Relaxed structures: Pm-3m RuAl(110) on P-3m1 Ag2F(01-11)

3 cells of RuAl(110) on 2 of Ag2F(01-11), with [001] along [2-1-10]; the film is strained by −0.3% and −0.8% in the plane and +0.5% along its normal. The learned potential PET-MAD placed the film on the substrate, for up to three pairs of terminations. DFT then relaxed up to 6 Å on each side of the interface, with the rest of the substrate held and the rest of the film rigid, and the same atoms of each slab alone.

The interface (20 Ag, 18 Al, 10 F and 18 Ru atoms), relaxed in r2SCAN+rVV10:
66
Lattice="2.9698 0 0 0 12.5322 0 0 0 35.84" pbc="T T F"
F 0.004 4.149 6.682
F 1.489 10.415 6.682
Ag 1.485 6.084 6.83
Ag 0 12.35 6.83
Ag 1.479 2.232 6.907
Ag 2.964 8.498 6.907
Ag 0 5.103 9.143
Ag 1.485 11.369 9.143
F 1.49 3.204 9.23
F 0.005 9.47 9.23
Ag 2.964 1.238 9.264
Ag 1.479 7.504 9.264
Ag 1.485 4.062 11.492
Ag 0 10.328 11.492
Ag 1.485 0.161 11.616
F 0 2.111 11.554
Ag 0 6.427 11.616
F 1.485 8.377 11.554
Ag 2.948 2.959 13.826
Ag 1.493 9.288 13.826
F 1.462 1.121 13.873
Ag 0.003 11.659 13.882
Ag 1.449 5.318 14.031
F 2.949 7.22 13.993
F 2.915 0.071 15.956
Ag 0.033 8.508 16.099
Ag 2.885 4.225 16.238
Ag 1.401 1.854 16.491
Ag 1.476 10.751 16.458
F 2.095 6.536 17.047
Ru 1.359 3.909 18.61
Al 2.831 6.017 18.628
Ru 1.407 8.3 18.602
Al 2.888 10.334 18.746
Ru 1.382 12.4 18.736
Al 2.862 1.898 18.793
Ru 1.365 6.145 20.67
Al 2.869 8.222 20.725
Ru 1.375 1.961 20.844
Al 2.852 4.058 20.752
Ru 1.381 10.299 20.797
Al 2.863 12.395 20.803
Al 2.855 6.136 22.829
Al 2.859 1.96 22.916
Ru 1.371 4.063 22.872
Ru 1.375 8.207 22.863
Al 2.862 10.298 22.892
Ru 1.377 12.391 22.889
Ru 1.374 1.953 25.001
Al 2.859 4.042 24.986
Ru 1.374 6.131 25.001
Al 2.859 8.219 24.986
Ru 1.374 10.308 25.001
Al 2.859 12.397 24.986
Al 2.86 1.951 27.112
Ru 1.374 4.039 27.079
Al 2.86 6.128 27.112
Ru 1.374 8.216 27.079
Al 2.86 10.306 27.112
Ru 1.374 12.394 27.079
Ru 1.376 1.952 29.195
Al 2.861 4.041 29.159
Ru 1.376 6.129 29.195
Al 2.861 8.218 29.159
Ru 1.376 10.307 29.195
Al 2.861 12.396 29.159

The strained slab of Pm-3m RuAl(110) alone (18 Al and 18 Ru atoms), relaxed in r2SCAN+rVV10:
36
Lattice="2.9698 0 0 0 12.5322 0 0 0 24" pbc="T T F"
Al 2.858 1.96 6.736
Ru 1.374 4.049 6.742
Al 2.858 6.138 6.735
Ru 1.374 8.226 6.742
Al 2.858 10.315 6.736
Ru 1.374 12.404 6.742
Ru 1.373 1.959 8.845
Al 2.858 4.048 8.828
Ru 1.373 6.136 8.845
Al 2.858 8.225 8.828
Ru 1.373 10.314 8.845
Al 2.858 12.403 8.828
Al 2.858 1.96 10.943
Ru 1.373 4.049 10.935
Al 2.858 6.138 10.943
Ru 1.373 8.226 10.935
Al 2.858 10.315 10.943
Ru 1.373 12.404 10.935
Al 2.858 4.05 13.045
Al 2.858 8.227 13.045
Al 2.858 12.404 13.045
Ru 1.373 1.961 13.06
Ru 1.373 6.138 13.06
Ru 1.373 10.316 13.06
Ru 1.373 4.047 15.138
Ru 1.373 8.224 15.138
Ru 1.373 12.402 15.138
Al 2.858 1.959 15.171
Al 2.858 6.136 15.171
Al 2.858 10.313 15.171
Al 2.86 4.048 17.218
Al 2.86 8.226 17.218
Al 2.86 12.403 17.218
Ru 1.375 1.96 17.255
Ru 1.375 6.137 17.255
Ru 1.375 10.314 17.255
